Relaxed structures from a DFT study of these cases:
- bulk wurtzite Al0.75Sc0.25N; ordered alloy with zigzag chains of the rarer cation, stress-free
- bulk hcp Co; stress-free
- a shorted capacitor of wurtzite Al0.75Sc0.25N (0001) between Co(0001) electrodes; 8 cation planes thick, ordered alloy with zigzag chains of the rarer cation, hcp Co strained to fit the film, abrupt single-domain model

They can include metastable forms, forms that only their symmetry keeps from distorting, and reference structures, such as a clean host or a free molecule. Many lattices were held, and may come from another functional. Learned potentials proposed many of the starting structures, and made any amorphous part.

The film's bulk crystal (Al0.75Sc0.25N), relaxed in r2SCAN+rVV10 with the lattice free:
{"group": "Cmc2_1", "cell": {"a": 6.459, "b": 11.113, "c": 4.997}, "sites": [["Al", "4a", 0, 0.4151, 0.5032], ["Al", "8b", 0.2466, 0.3325, 0.9993], ["N", "4a", 0, 0.0916, 0.5834], ["N", "4a", 0, 0.4175, 0.1193], ["N", "8b", 0.231, 0.3271, 0.6233], ["Sc", "4a", 0, 0.0892, 0.009]]}

An electrode's bulk crystal (Co, net moment 3.5 μB), relaxed in r2SCAN+rVV10 with the lattice free:
{"group": "P6_3/mmc", "cell": {"a": 2.466, "c": 4.002}, "sites": [["Co", "2c", "1/3", "2/3", 0.25]]}

A periodic stack of film and electrode (24 Al, 42 Co, 32 N and 8 Sc atoms, net moment 74.4 μB), relaxed in r2SCAN+rVV10 with its third lattice vector free:
106
Lattice="6.4267 0 0 -3.2458 5.5843 0 -1.5217 -2.3375 32.4848" pbc="T T T"
Sc 3.103 5.469 0.13
Al -1.604 2.757 0.153
Al 1.568 2.765 0.171
Al -0.039 5.557 0.191
N 1.607 2.947 2.04
N 3.351 -0.083 2.061
N -1.611 2.788 2.056
N -0.086 -0.07 2.269
Sc 1.652 0.954 2.576
Al 4.802 0.929 2.685
Al 0.008 3.727 2.658
Al 3.201 3.687 2.697
N 4.704 0.998 4.555
N 3.207 3.57 4.562
N -0.021 3.707 4.567
N 1.691 0.971 4.717
Sc -0.039 -0.036 5.117
Al 3.236 -0.018 5.165
Al -1.625 2.775 5.164
Al 1.598 2.8 5.171
N 3.339 -0.079 7.043
N 1.596 2.919 7.047
N -1.605 2.788 7.073
N -0.069 -0.054 7.241
Sc 1.665 0.953 7.638
Al 4.803 0.934 7.669
Al 0.002 3.723 7.653
Al 3.202 3.69 7.669
N 4.699 0.991 9.546
N 3.2 3.571 9.545
N -0.022 3.708 9.568
N 1.687 0.965 9.758
Sc -0.053 -0.046 10.129
Al 3.242 -0.027 10.176
Al -1.63 2.772 10.154
Al 1.595 2.808 10.176
N 1.6 2.928 12.05
N 3.348 -0.085 12.05
N -1.604 2.787 12.074
N -0.073 -0.058 12.245
Sc 1.666 0.953 12.608
Al -1.622 0.932 12.678
Al -3.223 3.69 12.679
Al 0.007 3.722 12.664
N -1.722 0.992 14.557
N -3.22 3.578 14.557
N -0.012 3.706 14.586
N 1.7 0.969 14.712
Sc -0.032 -0.031 15.126
Al -1.627 2.774 15.15
Al 3.237 -0.016 15.18
Al 1.612 2.792 15.182
N 3.324 -0.076 17.066
N -1.607 2.789 17.077
N 1.616 2.895 17.07
N -0.081 -0.047 17.231
Al -1.628 0.933 17.707
Al -3.215 3.708 17.708
Al 0.013 3.71 17.662
Sc 1.651 0.937 17.781
Co -0.535 0.082 20.028
Co 3.552 -0.701 20.083
Co -2.423 1.689 20.114
Co -0.119 2.469 20.129
Co 2.162 3.244 20.096
Co -1.946 4.064 20.119
Co 1.74 0.878 20.315
Co -0.095 -1.23 22.063
Co -1.931 0.361 22.071
Co -1.497 2.752 22.13
Co 0.794 3.549 22.102
Co 2.215 -0.462 22.167
Co 0.322 1.149 22.154
Co 2.65 1.978 22.172
Co -1.474 -0.951 24.16
Co 0.812 -0.156 24.173
Co 3.11 0.639 24.177
Co -1.04 1.439 24.192
Co 1.257 2.236 24.186
Co -2.879 3.043 24.184
Co -0.584 3.829 24.189
Co -0.094 -1.226 26.164
Co 2.185 -0.424 26.166
Co -1.95 0.353 26.178
Co 0.352 1.156 26.177
Co 2.648 1.957 26.181
Co -1.494 2.758 26.165
Co 0.798 3.559 26.162
Co 2.64 -1.726 28.193
Co -1.439 -0.95 28.226
Co -1.029 1.43 28.179
Co 1.253 2.263 28.216
Co -2.897 3.052 28.212
Co 0.818 -0.167 28.31
Co 3.116 0.622 28.275
Co 3.951 -1.906 30.121
Co -1.518 2.707 30.082
Co -1.863 0.424 30.203
Co 0.403 1.215 30.185
Co 2.59 1.967 30.166
Co -0.099 -1.287 30.332
Co 2.186 -0.4 30.398
N 1.68 1.138 31.902
N 3.166 -1.375 32
N -1.54 1.38 32.071
N 0.114 -1.401 32.406
